Relaxed surfaces of SiScRbO4 (I-4)

Miller indices refer to the conventional cell with roughly a = 5.5 Å, c = 8.0 Å. A slab's termination, or an adsorbate's site, needn't be the most stable one. Unless it was free, the lattice is the bulk crystal's, which may come from another functional.

A (101) slab (12 O, 3 Rb, 3 Sc and 3 Si atoms), relaxed in r2SCAN with the first 7 atoms held:
21
Lattice="5.6924 0 0 -2.8462 4.9417 0 0 0 28.6969" pbc="T T F"
Rb 0 0.024 12.603
O 0.399 3.297 13.349
Si 0 3.326 14.93
O -1.275 4.32 15.142
O -0.399 1.828 15.434
O 1.275 3.861 15.794
Sc 0 0.036 16.093
Rb 2.81 4.9 8.601
O 3.22 1.551 8.736
Si 2.924 1.669 10.283
O 1.809 2.853 10.65
O 2.351 0.245 10.944
O 4.302 2.057 11.141
Sc 0.057 3.348 11.363
Rb 2.862 1.668 16.662
O -2.72 4.881 18.111
O 3.297 0.038 19.22
O 1.764 2.672 19.239
Si 1.919 4.289 19.347
Sc 1.491 0.745 19.598
O 2.851 4.829 20.566

A (120) slab (36 O, 9 Rb, 9 Sc and 9 Si atoms), relaxed in r2SCAN with the first 21 atoms held:
63
Lattice="8.0795 0 0 0 12.7286 0 0 0 26.5104" pbc="T T F"
O 4.974 7.591 11.769
O 7.145 5.305 11.936
Sc 2.02 2.546 11.982
Rb 0 8.91 11.982
Si 4.04 8.91 11.982
O 7.145 12.515 12.028
O 4.974 10.229 12.196
O 0.934 3.772 13.041
O 3.105 1.487 13.209
Si 0 5.091 13.255
Rb 4.04 5.091 13.255
O 3.105 8.696 13.301
Sc 6.06 11.456 13.255
O 0.934 6.41 13.469
O 4.974 12.682 14.314
Rb 0 1.273 14.528
Si 4.04 1.273 14.528
Sc 2.02 7.637 14.528
O 7.145 10.397 14.482
O 7.145 4.878 14.574
O 4.974 2.592 14.742
Rb 3.47 6.259 7.298
O 0.738 6.373 7.637
O 3.027 3.928 8.227
O 1.196 8.954 8.391
Si 0.385 7.599 8.51
Sc 5.122 0.399 8.873
Rb 0.412 3.734 8.913
O 3.721 11.76 8.906
O 4.76 2.208 9.304
O 6.965 0.144 9.415
Sc 2.276 10.415 9.351
Si 3.994 3.681 9.457
O 5.095 4.931 9.625
O 7.311 7.494 9.598
O 0.897 11.401 10.373
Sc 6.039 6.285 10.676
O 3.048 9.264 10.727
Si 8.018 12.713 10.655
O 0.925 1.272 10.894
O 3.176 3.625 10.888
Rb 3.232 12.223 11.604
Rb 3.232 10.688 14.906
O 3.176 6.558 15.623
O 0.925 8.911 15.617
O 3.048 0.919 15.783
Sc 6.039 3.898 15.834
Si 8.018 10.198 15.855
O 0.897 11.51 16.138
O 7.311 2.688 16.913
O 5.095 5.252 16.885
Si 3.994 6.502 17.054
O 6.965 10.039 17.096
O 4.76 7.974 17.206
Sc 2.276 12.496 17.159
Rb 0.412 6.449 17.598
Sc 5.122 9.784 17.637
O 3.721 11.152 17.604
Si 0.385 2.584 18.001
O 1.196 1.229 18.119
O 3.027 6.254 18.283
O 0.738 3.81 18.874
Rb 3.47 3.924 19.213

A (100) slab (16 O, 4 Rb, 4 Sc and 4 Si atoms), relaxed in r2SCAN with the first 12 atoms held:
28
Lattice="5.6924 0 0 0 8.0795 0 0 0 26.9893" pbc="T T F"
O 1.571 4.974 11.673
Rb 2.846 0 12.072
Si 2.846 4.04 12.072
Sc 0 6.06 12.072
O 4.122 4.974 12.47
O 2.448 3.105 13.347
O 0.399 7.145 13.642
O 4.417 0.934 14.519
Si 0 0 14.918
Sc 2.846 2.02 14.918
Rb 0 4.04 14.918
O 1.275 0.934 15.316
O 0.367 6.88 8.115
O 4.951 1.202 8.904
Rb 0.342 4.49 8.998
Si 0.275 7.99 9.213
Sc 3.218 1.813 9.324
O 1.741 0.666 9.522
O 3.211 3.141 10.73
O 5.437 7.376 10.665
O 3.102 3.336 16.325
O 5.327 7.18 16.259
O 1.106 4.705 17.468
Sc 5.321 5.853 17.666
Si 2.571 3.95 17.776
Rb 2.504 0.45 17.991
O 3.587 5.241 18.086
O 2.479 2.841 18.874

A (112) slab (16 O, 4 Rb, 4 Sc and 4 Si atoms), relaxed in r2SCAN with the first 12 atoms held:
28
Lattice="5.7027 0 0 0 8.0503 0 0 0 27.0508" pbc="T T F"
O 1.518 0.62 11.721
O 4.624 1.184 11.68
Si 0.021 0 11.9
Sc 2.872 2.013 11.9
Rb 0.021 4.025 11.9
O 5.55 7.43 13.398
O 2.658 2.841 13.653
O 1.783 5.209 14.531
O 4.38 4.645 14.572
Rb 2.882 0 14.751
Si 2.882 4.025 14.751
Sc 0.031 6.038 14.751
O 4.119 4.591 8.945
O 1.557 4.747 9.101
Sc 5.636 5.668 9.187
O 2.69 2.255 9.519
Rb 2.861 7.679 9.616
Si 2.83 3.835 9.678
O 5.541 6.922 10.666
O 2.943 4.042 11.276
O 2.702 3.396 16.264
O 5.575 7.184 16.32
O 4.052 0.83 17.648
Sc 2.6 2.044 17.585
Si 5.457 7.978 17.743
O 1.035 0.996 17.786
Rb 2.589 6.592 18.929
O 5.439 7.026 19.006
